Relaxed structures from a DFT study of P on Ir's site at the 1/2⟨110⟩ edge dislocation in Ir (Fm-3m)

They can include metastable forms and reference structures, such as a clean host or a free molecule. Learned potentials proposed many of the starting structures, and made any amorphous part.

The defect in the dipole's cell (Ir743P), relaxed in PBEsol with the first 506 atoms held:
744
Lattice="42.242 0 0 0.0701 26.5451 2.3458 0 0 9.383" pbc="T T T"
Ir 2.668 1.22 0.73
Ir 16.853 1.278 0.72
Ir 5.489 1.352 0.706
Ir 8.315 1.439 0.677
Ir 11.181 1.449 0.669
Ir 14.026 1.4 0.69
Ir 28.224 7.383 0.734
Ir 30.926 7.353 0.733
Ir 33.63 7.372 0.733
Ir 36.332 7.435 0.734
Ir 25.526 7.457 0.736
Ir 39.026 7.532 0.736
Ir 22.84 7.565 0.741
Ir 41.702 7.654 0.747
Ir 39.303 0.955 0.769
Ir 42.103 1.085 0.75
Ir 20.177 7.7 0.76
Ir 2.107 7.796 0.775
Ir 17.555 7.863 0.803
Ir 4.707 7.96 0.83
Ir 7.276 8.044 0.896
Ir 9.841 8.022 0.949
Ir 12.414 8.031 0.931
Ir 14.977 8.009 0.867
Ir 6.8 3.602 1.431
Ir 9.733 3.622 1.377
Ir 12.665 3.618 1.392
Ir 37.836 3.08 1.538
Ir 21.181 3.238 1.515
Ir 40.616 3.198 1.523
Ir 1.162 3.329 1.503
Ir 18.383 3.382 1.49
Ir 3.962 3.468 1.474
Ir 15.565 3.534 1.456
Ir 26.924 9.634 1.507
Ir 29.598 9.582 1.502
Ir 32.273 9.576 1.502
Ir 34.949 9.616 1.505
Ir 24.257 9.728 1.515
Ir 37.622 9.698 1.511
Ir 40.283 9.813 1.522
Ir 0.686 9.95 1.541
Ir 21.604 9.854 1.529
Ir 40.096 16.521 1.542
Ir 35.063 2.984 1.55
Ir 18.97 10.005 1.554
Ir 3.313 10.1 1.57
Ir 5.931 10.223 1.606
Ir 13.737 10.248 1.623
Ir 16.351 10.158 1.589
Ir 8.541 10.271 1.633
Ir 11.137 10.272 1.638
Ir 0.492 16.664 1.564
Ir 3.149 16.787 1.577
Ir 16.514 16.827 1.579
Ir 5.818 16.881 1.584
Ir 8.494 16.936 1.588
Ir 11.169 16.945 1.59
Ir 13.844 16.908 1.586
Ir 8.284 5.759 2.011
Ir 11.192 5.761 1.983
Ir 14.15 5.728 2.069
Ir 17.116 5.632 2.23
Ir 5.264 5.703 2.182
Ir 30.916 5.138 2.314
Ir 25.435 5.249 2.306
Ir 33.652 5.159 2.313
Ir 36.393 5.227 2.308
Ir 39.138 5.327 2.3
Ir 22.684 5.359 2.296
Ir 41.892 5.447 2.288
Ir 19.923 5.49 2.277
Ir 2.424 5.579 2.26
Ir 36.253 11.873 2.282
Ir 38.904 11.98 2.296
Ir 41.544 12.115 2.315
Ir 20.355 12.164 2.323
Ir 1.937 12.261 2.339
Ir 38.68 18.671 2.3
Ir 41.312 18.822 2.337
Ir 40.864 25.39 2.347
Ir 1.424 25.523 2.329
Ir 4.221 25.648 2.309
Ir 18.241 25.573 2.321
Ir 7.017 25.749 2.291
Ir 15.44 25.696 2.301
Ir 9.823 25.798 2.282
Ir 12.638 25.779 2.285
Ir 17.726 12.317 2.352
Ir 4.569 12.395 2.368
Ir 15.094 12.433 2.383
Ir 7.204 12.476 2.398
Ir 9.835 12.503 2.415
Ir 12.462 12.49 2.409
Ir 1.739 18.95 2.353
Ir 4.428 19.056 2.357
Ir 7.128 19.131 2.358
Ir 15.235 19.091 2.356
Ir 9.832 19.166 2.358
Ir 12.534 19.152 2.358
Ir 38.052 25.254 2.368
Ir 6.901 1.404 3.036
Ir 12.611 1.437 3.022
Ir 9.741 1.451 3.015
Ir 37.904 0.892 3.124
Ir 40.702 1.019 3.105
Ir 1.263 1.153 3.086
Ir 18.266 1.205 3.077
Ir 4.078 1.289 3.065
Ir 15.44 1.345 3.052
Ir 26.874 7.415 3.08
Ir 29.575 7.362 3.079
Ir 32.278 7.357 3.079
Ir 34.981 7.399 3.079
Ir 24.181 7.507 3.083
Ir 37.68 7.48 3.08
Ir 21.505 7.63 3.094
Ir 40.367 7.59 3.086
Ir 0.788 7.722 3.104
Ir 18.86 7.777 3.123
Ir 3.413 7.877 3.145
Ir 37.529 14.145 3.074
Ir 40.161 14.284 3.102
Ir 0.554 14.429 3.126
Ir 19.109 14.479 3.132
Ir 3.196 14.561 3.144
Ir 16.465 14.604 3.149
Ir 0.226 21.094 3.146
Ir 2.979 21.211 3.135
Ir 5.723 21.307 3.128
Ir 13.938 21.339 3.125
Ir 16.682 21.254 3.132
Ir 8.463 21.368 3.123
Ir 11.2 21.38 3.123
Ir 16.264 7.949 3.179
Ir 5.994 8.019 3.209
Ir 13.695 8.034 3.247
Ir 5.849 14.661 3.157
Ir 8.505 14.715 3.168
Ir 11.159 14.723 3.171
Ir 13.813 14.687 3.163
Ir 39.701 20.963 3.17
Ir 8.557 8.041 3.273
Ir 11.129 8.018 3.297
Ir 8.262 3.624 3.741
Ir 11.193 3.619 3.722
Ir 19.783 3.308 3.849
Ir 2.56 3.398 3.836
Ir 5.374 3.54 3.803
Ir 16.979 3.456 3.82
Ir 14.134 3.597 3.773
Ir 28.261 9.602 3.85
Ir 30.936 9.573 3.847
Ir 33.611 9.59 3.849
Ir 36.449 3.028 3.89
Ir 39.225 3.137 3.877
Ir 42.009 3.262 3.859
Ir 25.59 9.676 3.856
Ir 36.286 9.652 3.853
Ir 22.928 9.787 3.867
Ir 38.954 9.752 3.861
Ir 20.285 9.927 3.886
Ir 41.608 9.879 3.876
Ir 2.001 10.024 3.9
Ir 17.659 10.085 3.916
Ir 4.623 10.17 3.934
Ir 38.783 16.446 3.872
Ir 41.413 16.594 3.9
Ir 1.818 16.728 3.917
Ir 4.482 16.838 3.927
Ir 17.845 16.773 3.92
Ir 7.156 16.914 3.933
Ir 9.832 16.946 3.935
Ir 12.507 16.933 3.934
Ir 15.18 16.873 3.929
Ir 40.962 23.214 3.93
Ir 1.507 23.342 3.911
Ir 4.286 23.459 3.897
Ir 7.058 23.548 3.886
Ir 15.374 23.501 3.892
Ir 9.83 23.593 3.882
Ir 12.601 23.575 3.884
Ir 15.043 10.213 3.953
Ir 7.238 10.257 3.968
Ir 9.84 10.274 3.984
Ir 12.435 10.265 3.979
Ir 9.744 5.763 4.33
Ir 6.777 5.737 4.43
Ir 12.648 5.752 4.35
Ir 15.676 5.691 4.517
Ir 24.061 5.301 4.647
Ir 37.765 5.274 4.65
Ir 21.305 5.423 4.634
Ir 40.514 5.385 4.641
Ir 1.031 5.513 4.623
Ir 3.833 5.646 4.58
Ir 18.526 5.561 4.604
Ir 34.925 11.836 4.621
Ir 37.58 11.921 4.634
Ir 5.619 25.703 4.646
Ir 14.04 25.745 4.637
Ir 8.418 25.781 4.63
Ir 11.232 25.798 4.628
Ir 29.547 5.148 4.66
Ir 32.284 5.142 4.66
Ir 26.807 5.205 4.655
Ir 35.022 5.188 4.657
Ir 40.225 12.045 4.651
Ir 21.671 12.089 4.657
Ir 0.62 12.187 4.672
Ir 19.04 12.241 4.683
Ir 3.253 12.332 4.699
Ir 5.886 12.443 4.729
Ir 16.41 12.382 4.713
Ir 13.778 12.468 4.744
Ir 39.99 18.75 4.668
Ir 0.401 18.888 4.692
Ir 3.081 19.006 4.701
Ir 16.582 19.046 4.701
Ir 5.777 19.098 4.703
Ir 13.885 19.127 4.703
Ir 8.48 19.154 4.704
Ir 11.183 19.165 4.704
Ir 39.46 25.323 4.703
Ir 42.266 25.457 4.684
Ir 2.823 25.587 4.665
Ir 16.84 25.638 4.656
Ir 8.52 12.495 4.755
Ir 11.148 12.501 4.761
Ir 42.103 1.085 5.442
Ir 2.668 1.22 5.422
Ir 16.853 1.279 5.411
Ir 5.489 1.353 5.398
Ir 8.315 1.439 5.369
Ir 11.181 1.449 5.36
Ir 14.027 1.4 5.381
Ir 28.224 7.383 5.425
Ir 30.926 7.353 5.424
Ir 33.63 7.372 5.425
Ir 36.332 7.435 5.425
Ir 25.526 7.457 5.427
Ir 39.026 7.532 5.428
Ir 22.84 7.565 5.433
Ir 41.702 7.653 5.439
Ir 38.845 14.211 5.434
Ir 39.303 0.955 5.46
Ir 20.177 7.7 5.451
Ir 2.107 7.796 5.467
Ir 17.555 7.863 5.494
Ir 4.706 7.96 5.521
Ir 41.478 14.357 5.46
Ir 1.874 14.498 5.481
Ir 17.789 14.546 5.487
Ir 4.521 14.617 5.497
Ir 7.177 14.694 5.509
Ir 9.832 14.725 5.517
Ir 12.485 14.711 5.514
Ir 15.139 14.652 5.502
Ir 41.089 21.03 5.501
Ir 1.604 21.155 5.486
Ir 4.352 21.263 5.477
Ir 7.094 21.343 5.471
Ir 15.309 21.3 5.474
Ir 9.832 21.38 5.468
Ir 12.568 21.366 5.469
Ir 7.276 8.044 5.588
Ir 9.841 8.022 5.641
Ir 12.414 8.031 5.622
Ir 14.977 8.009 5.559
Ir 15.564 3.534 6.148
Ir 6.8 3.602 6.122
Ir 9.733 3.622 6.068
Ir 12.665 3.618 6.084
Ir 35.063 2.984 6.241
Ir 37.836 3.08 6.229
Ir 21.181 3.238 6.207
Ir 40.616 3.198 6.214
Ir 1.162 3.329 6.194
Ir 18.384 3.381 6.181
Ir 3.962 3.468 6.166
Ir 26.924 9.634 6.198
Ir 29.598 9.582 6.194
Ir 32.273 9.576 6.193
Ir 34.949 9.616 6.197
Ir 24.257 9.728 6.206
Ir 37.622 9.698 6.203
Ir 40.283 9.813 6.213
Ir 0.686 9.95 6.232
Ir 21.604 9.854 6.221
Ir 18.97 10.005 6.245
Ir 40.096 16.521 6.234
Ir 2.897 23.403 6.249
Ir 16.763 23.449 6.244
Ir 5.673 23.508 6.236
Ir 13.988 23.544 6.232
Ir 8.444 23.577 6.229
Ir 11.215 23.592 6.228
Ir 3.313 10.1 6.262
Ir 5.931 10.223 6.298
Ir 13.737 10.248 6.314
Ir 16.351 10.158 6.28
Ir 8.541 10.271 6.324
Ir 11.137 10.272 6.33
Ir 0.492 16.664 6.256
Ir 3.149 16.787 6.269
Ir 16.514 16.827 6.271
Ir 5.818 16.881 6.276
Ir 8.494 16.936 6.28
Ir 11.169 16.945 6.281
Ir 13.844 16.908 6.277
Ir 39.565 23.145 6.288
Ir 0.115 23.28 6.266
Ir 8.284 5.759 6.702
Ir 11.192 5.761 6.675
Ir 14.15 5.728 6.76
Ir 17.116 5.632 6.922
Ir 5.264 5.703 6.873
Ir 30.916 5.138 7.006
Ir 25.435 5.249 6.998
Ir 33.652 5.159 7.005
Ir 36.393 5.227 7
Ir 39.138 5.327 6.992
Ir 22.684 5.359 6.987
Ir 41.892 5.447 6.98
Ir 19.923 5.49 6.968
Ir 2.424 5.579 6.952
Ir 36.253 11.873 6.973
Ir 38.904 11.98 6.988
Ir 41.544 12.115 7.006
Ir 20.355 12.164 7.015
Ir 1.936 12.261 7.031
Ir 17.726 12.317 7.043
Ir 38.68 18.671 6.992
Ir 41.312 18.822 7.029
Ir 1.739 18.95 7.044
Ir 4.428 19.056 7.048
Ir 7.128 19.131 7.049
Ir 15.235 19.091 7.048
Ir 9.832 19.166 7.05
Ir 12.534 19.152 7.049
Ir 40.864 25.39 7.039
Ir 1.424 25.523 7.02
Ir 4.221 25.648 7.001
Ir 18.241 25.573 7.013
Ir 7.017 25.749 6.983
Ir 15.441 25.696 6.992
Ir 9.823 25.798 6.973
Ir 12.638 25.779 6.977
Ir 4.569 12.395 7.059
Ir 15.094 12.433 7.075
Ir 7.204 12.476 7.089
Ir 9.835 12.503 7.106
Ir 12.462 12.49 7.101
Ir 38.052 25.254 7.06
Ir 15.44 1.345 7.743
Ir 6.901 1.405 7.728
Ir 12.611 1.437 7.714
Ir 9.741 1.451 7.706
Ir 37.904 0.892 7.816
Ir 40.702 1.019 7.797
Ir 1.264 1.153 7.778
Ir 18.266 1.205 7.769
Ir 4.078 1.289 7.756
Ir 26.874 7.415 7.772
Ir 29.575 7.362 7.77
Ir 32.278 7.357 7.77
Ir 34.981 7.399 7.771
Ir 24.181 7.507 7.775
Ir 37.68 7.48 7.772
Ir 21.505 7.63 7.786
Ir 40.367 7.59 7.777
Ir 0.788 7.722 7.796
Ir 18.86 7.777 7.815
Ir 3.413 7.877 7.837
Ir 37.529 14.145 7.766
Ir 40.161 14.284 7.794
Ir 0.554 14.429 7.817
Ir 19.109 14.479 7.824
Ir 3.196 14.561 7.835
Ir 16.465 14.604 7.841
Ir 5.849 14.661 7.849
Ir 0.226 21.094 7.838
Ir 2.979 21.211 7.827
Ir 5.723 21.307 7.819
Ir 13.938 21.339 7.817
Ir 16.682 21.254 7.824
Ir 8.463 21.368 7.815
Ir 11.2 21.38 7.814
Ir 16.264 7.949 7.87
Ir 5.994 8.019 7.9
Ir 13.695 8.034 7.938
Ir 8.505 14.715 7.86
Ir 11.159 14.723 7.863
Ir 13.813 14.687 7.855
Ir 39.701 20.963 7.862
Ir 8.558 8.041 7.964
Ir 11.129 8.018 7.988
Ir 8.262 3.625 8.433
Ir 11.194 3.619 8.413
Ir 19.783 3.308 8.541
Ir 2.56 3.398 8.527
Ir 5.374 3.54 8.494
Ir 16.979 3.456 8.511
Ir 14.134 3.597 8.465
Ir 28.261 9.602 8.542
Ir 30.935 9.573 8.539
Ir 33.611 9.59 8.54
Ir 25.59 9.676 8.547
Ir 36.286 9.652 8.545
Ir 36.449 3.028 8.582
Ir 39.225 3.137 8.568
Ir 42.009 3.262 8.551
Ir 22.928 9.787 8.558
Ir 38.954 9.752 8.553
Ir 20.285 9.927 8.577
Ir 41.608 9.879 8.567
Ir 2.001 10.024 8.591
Ir 17.659 10.085 8.608
Ir 4.623 10.17 8.625
Ir 15.043 10.213 8.644
Ir 38.783 16.446 8.564
Ir 41.413 16.594 8.592
Ir 1.818 16.728 8.609
Ir 4.482 16.838 8.619
Ir 17.845 16.773 8.612
Ir 7.156 16.914 8.624
Ir 9.832 16.946 8.627
Ir 12.507 16.933 8.625
Ir 15.18 16.873 8.62
Ir 40.962 23.214 8.622
Ir 1.507 23.342 8.603
Ir 4.286 23.459 8.588
Ir 7.058 23.548 8.577
Ir 15.374 23.501 8.583
Ir 9.83 23.593 8.574
Ir 12.601 23.575 8.575
Ir 7.238 10.257 8.659
Ir 9.84 10.274 8.675
Ir 12.435 10.265 8.671
Ir 9.744 5.764 9.022
Ir 12.648 5.752 9.041
Ir 6.776 5.737 9.122
Ir 15.676 5.691 9.209
Ir 26.807 5.205 9.347
Ir 35.022 5.188 9.348
Ir 24.061 5.301 9.339
Ir 37.765 5.274 9.342
Ir 21.305 5.423 9.326
Ir 40.515 5.385 9.332
Ir 1.031 5.513 9.315
Ir 3.833 5.646 9.271
Ir 18.526 5.561 9.295
Ir 34.925 11.836 9.313
Ir 37.58 11.921 9.326
Ir 40.225 12.045 9.342
Ir 21.671 12.089 9.349
Ir 16.84 25.638 9.348
Ir 5.619 25.703 9.337
Ir 14.04 25.745 9.329
Ir 8.418 25.781 9.322
Ir 11.232 25.798 9.319
Ir 29.547 5.148 9.351
Ir 32.284 5.142 9.352
Ir 0.62 12.187 9.363
Ir 19.04 12.241 9.374
Ir 3.253 12.332 9.39
Ir 5.886 12.443 9.421
Ir 16.41 12.382 9.404
Ir 8.52 12.495 9.446
Ir 13.777 12.468 9.436
Ir 39.99 18.75 9.36
Ir 0.401 18.888 9.384
Ir 3.081 19.006 9.393
Ir 16.582 19.046 9.392
Ir 5.777 19.098 9.395
Ir 13.885 19.127 9.395
Ir 8.48 19.154 9.395
Ir 11.183 19.165 9.395
Ir 39.46 25.323 9.395
Ir 42.266 25.457 9.375
Ir 2.823 25.587 9.356
Ir 11.148 12.501 9.452
Ir 38.845 14.211 10.126
Ir 41.478 14.357 10.152
Ir 1.874 14.498 10.172
Ir 17.789 14.546 10.179
Ir 4.521 14.617 10.188
Ir 7.177 14.694 10.201
Ir 9.832 14.725 10.209
Ir 12.485 14.711 10.206
Ir 15.139 14.652 10.194
Ir 41.089 21.03 10.192
Ir 1.604 21.155 10.178
Ir 4.352 21.263 10.168
Ir 7.094 21.343 10.162
Ir 15.309 21.3 10.166
Ir 9.832 21.38 10.16
Ir 12.568 21.366 10.161
Ir 2.897 23.403 10.941
Ir 16.763 23.449 10.936
Ir 5.673 23.508 10.928
Ir 13.988 23.544 10.924
Ir 8.444 23.577 10.92
Ir 11.215 23.592 10.92
Ir 39.565 23.145 10.979
Ir 0.115 23.28 10.957
Ir 19.675 1.135 0.74
Ir 28.105 0.717 0.779
Ir 30.901 0.699 0.787
Ir 25.308 0.836 0.761
Ir 33.733 0.772 0.8
Ir 36.52 0.849 0.785
Ir 22.491 0.989 0.754
Ir 29.522 2.923 1.544
Ir 32.286 2.929 1.546
Ir 26.757 2.983 1.538
Ir 23.979 3.1 1.526
Ir 29.615 16.24 1.485
Ir 32.221 16.237 1.469
Ir 27.057 16.275 1.509
Ir 34.839 16.275 1.487
Ir 24.435 16.406 1.53
Ir 37.461 16.382 1.514
Ir 21.81 16.565 1.555
Ir 19.173 16.71 1.57
Ir 30.831 18.471 2.175
Ir 33.459 18.454 2.202
Ir 28.178 5.165 2.31
Ir 28.284 11.818 2.276
Ir 30.941 11.785 2.27
Ir 33.597 11.808 2.274
Ir 25.631 11.89 2.289
Ir 22.987 12.013 2.304
Ir 25.866 18.528 2.28
Ir 36.056 18.529 2.258
Ir 23.259 18.72 2.326
Ir 20.602 18.863 2.346
Ir 23.864 25.283 2.346
Ir 21.045 25.438 2.334
Ir 17.925 18.992 2.353
Ir 28.279 19.358 2.402
Ir 29.546 24.996 2.376
Ir 26.721 25.101 2.36
Ir 32.467 25.107 2.414
Ir 35.267 25.161 2.387
Ir 29.627 14.003 3.035
Ir 32.254 14.009 3.035
Ir 29.5 0.701 3.128
Ir 32.31 0.722 3.137
Ir 26.707 0.77 3.119
Ir 35.127 0.804 3.139
Ir 23.904 0.908 3.101
Ir 21.081 1.065 3.094
Ir 26.996 14.06 3.059
Ir 34.889 14.053 3.053
Ir 24.365 14.174 3.088
Ir 21.739 14.329 3.112
Ir 24.856 20.84 3.149
Ir 22.137 21.002 3.143
Ir 19.419 21.14 3.137
Ir 36.902 20.842 3.214
Ir 34.067 20.766 3.31
Ir 31.216 20.752 3.406
Ir 28.34 16.233 3.822
Ir 30.924 16.226 3.804
Ir 33.532 16.243 3.819
Ir 25.738 16.317 3.849
Ir 36.153 16.317 3.844
Ir 28.14 2.948 3.886
Ir 30.903 2.918 3.891
Ir 25.37 3.038 3.878
Ir 33.672 2.951 3.891
Ir 22.588 3.163 3.864
Ir 23.124 16.492 3.889
Ir 20.493 16.641 3.909
Ir 29.517 22.79 3.948
Ir 26.613 22.873 3.909
Ir 23.724 23.113 3.928
Ir 20.932 23.264 3.915
Ir 18.15 23.392 3.903
Ir 32.585 22.909 4.023
Ir 35.389 22.974 3.981
Ir 38.181 23.08 3.951
P 28.08 20.931 4.059
Ir 29.64 18.449 4.511
Ir 32.208 18.444 4.534
Ir 26.957 11.844 4.629
Ir 29.614 11.794 4.617
Ir 32.267 11.793 4.618
Ir 24.308 11.951 4.642
Ir 27.092 18.409 4.617
Ir 34.779 18.473 4.575
Ir 37.365 18.594 4.625
Ir 24.547 18.645 4.664
Ir 21.919 18.793 4.683
Ir 19.262 18.931 4.697
Ir 28.143 25.042 4.723
Ir 31.007 25.039 4.741
Ir 33.867 25.125 4.746
Ir 25.282 25.193 4.695
Ir 36.668 25.208 4.722
Ir 22.45 25.365 4.685
Ir 19.642 25.509 4.673
Ir 22.49 0.99 5.446
Ir 19.674 1.136 5.432
Ir 28.313 14.026 5.394
Ir 30.94 14.008 5.379
Ir 33.572 14.023 5.389
Ir 25.683 14.112 5.422
Ir 36.209 14.094 5.409
Ir 23.053 14.256 5.448
Ir 28.101 0.713 5.476
Ir 30.905 0.706 5.482
Ir 25.302 0.839 5.457
Ir 33.724 0.765 5.486
Ir 36.519 0.848 5.477
Ir 20.424 14.404 5.467
Ir 26.264 20.727 5.528
Ir 23.51 20.937 5.502
Ir 38.317 20.896 5.527
Ir 20.778 21.075 5.484
Ir 18.044 21.2 5.48
Ir 35.468 20.798 5.61
Ir 32.578 20.746 5.733
Ir 29.701 20.734 5.782
Ir 29.52 2.923 6.234
Ir 32.289 2.932 6.238
Ir 26.758 2.985 6.227
Ir 23.978 3.103 6.218
Ir 29.637 16.246 6.168
Ir 32.234 16.229 6.161
Ir 27.043 16.28 6.2
Ir 34.845 16.27 6.177
Ir 24.43 16.407 6.224
Ir 37.465 16.379 6.205
Ir 21.807 16.564 6.246
Ir 19.17 16.709 6.262
Ir 33.97 22.93 6.349
Ir 25.126 23.02 6.278
Ir 36.783 23.018 6.309
Ir 22.326 23.193 6.268
Ir 19.538 23.33 6.255
Ir 28.027 22.823 6.389
Ir 31.122 22.885 6.362
Ir 28.375 18.517 6.902
Ir 30.934 18.473 6.861
Ir 33.5 18.451 6.893
Ir 36.075 18.525 6.948
Ir 28.178 5.164 7.003
Ir 28.285 11.824 6.964
Ir 30.941 11.789 6.962
Ir 33.596 11.809 6.967
Ir 25.633 11.896 6.982
Ir 22.988 12.015 6.996
Ir 25.826 18.536 6.992
Ir 23.232 18.719 7.019
Ir 20.593 18.864 7.038
Ir 17.924 18.993 7.045
Ir 26.706 25.098 7.038
Ir 23.863 25.285 7.04
Ir 21.044 25.44 7.025
Ir 29.564 25.024 7.059
Ir 32.444 25.091 7.09
Ir 35.265 25.159 7.079
Ir 29.629 14.014 7.729
Ir 32.257 14.011 7.727
Ir 34.891 14.052 7.745
Ir 29.502 0.702 7.822
Ir 32.324 0.737 7.837
Ir 26.703 0.777 7.809
Ir 35.123 0.803 7.828
Ir 23.902 0.911 7.795
Ir 21.084 1.063 7.784
Ir 26.996 14.07 7.754
Ir 24.366 14.181 7.78
Ir 21.739 14.331 7.804
Ir 22.146 21.005 7.839
Ir 19.42 21.141 7.83
Ir 24.881 20.837 7.851
Ir 36.904 20.842 7.906
Ir 34.021 20.774 8.019
Ir 31.153 20.742 8.121
Ir 28.201 20.763 8.243
Ir 30.935 16.232 8.511
Ir 33.538 16.243 8.515
Ir 28.348 16.254 8.533
Ir 36.155 16.317 8.537
Ir 28.14 2.947 8.581
Ir 30.901 2.917 8.582
Ir 25.371 3.04 8.569
Ir 33.68 2.96 8.586
Ir 22.584 3.167 8.557
Ir 25.741 16.338 8.563
Ir 23.122 16.488 8.584
Ir 20.494 16.641 8.601
Ir 26.518 22.875 8.617
Ir 23.727 23.113 8.626
Ir 38.183 23.081 8.643
Ir 20.933 23.265 8.607
Ir 18.149 23.392 8.595
Ir 29.684 22.892 8.712
Ir 32.534 22.918 8.704
Ir 35.39 22.969 8.671
Ir 32.214 18.438 9.235
Ir 29.654 18.52 9.209
Ir 26.959 11.841 9.32
Ir 29.612 11.793 9.309
Ir 32.263 11.803 9.312
Ir 24.313 11.962 9.335
Ir 27.134 18.47 9.322
Ir 34.781 18.478 9.264
Ir 37.365 18.597 9.319
Ir 24.551 18.631 9.35
Ir 21.923 18.795 9.376
Ir 19.264 18.931 9.389
Ir 28.132 25.038 9.39
Ir 31.025 25.078 9.446
Ir 33.862 25.123 9.429
Ir 25.292 25.194 9.386
Ir 36.667 25.207 9.413
Ir 22.449 25.365 9.378
Ir 19.642 25.508 9.364
Ir 28.311 14.033 10.081
Ir 30.936 14.015 10.073
Ir 33.571 14.027 10.082
Ir 25.682 14.116 10.114
Ir 36.207 14.098 10.102
Ir 23.05 14.252 10.14
Ir 20.424 14.405 10.159
Ir 26.326 20.752 10.237
Ir 23.536 20.934 10.196
Ir 38.323 20.896 10.219
Ir 20.786 21.075 10.175
Ir 18.046 21.199 10.172
Ir 35.478 20.8 10.294
Ir 29.844 20.847 10.421
Ir 32.611 20.757 10.423
Ir 27.968 22.828 10.912
Ir 19.538 23.33 10.945
Ir 33.984 22.939 11.027
Ir 25.156 23.019 10.984
Ir 36.787 23.02 11
Ir 22.328 23.191 10.958
Ir 31.185 22.92 11.096
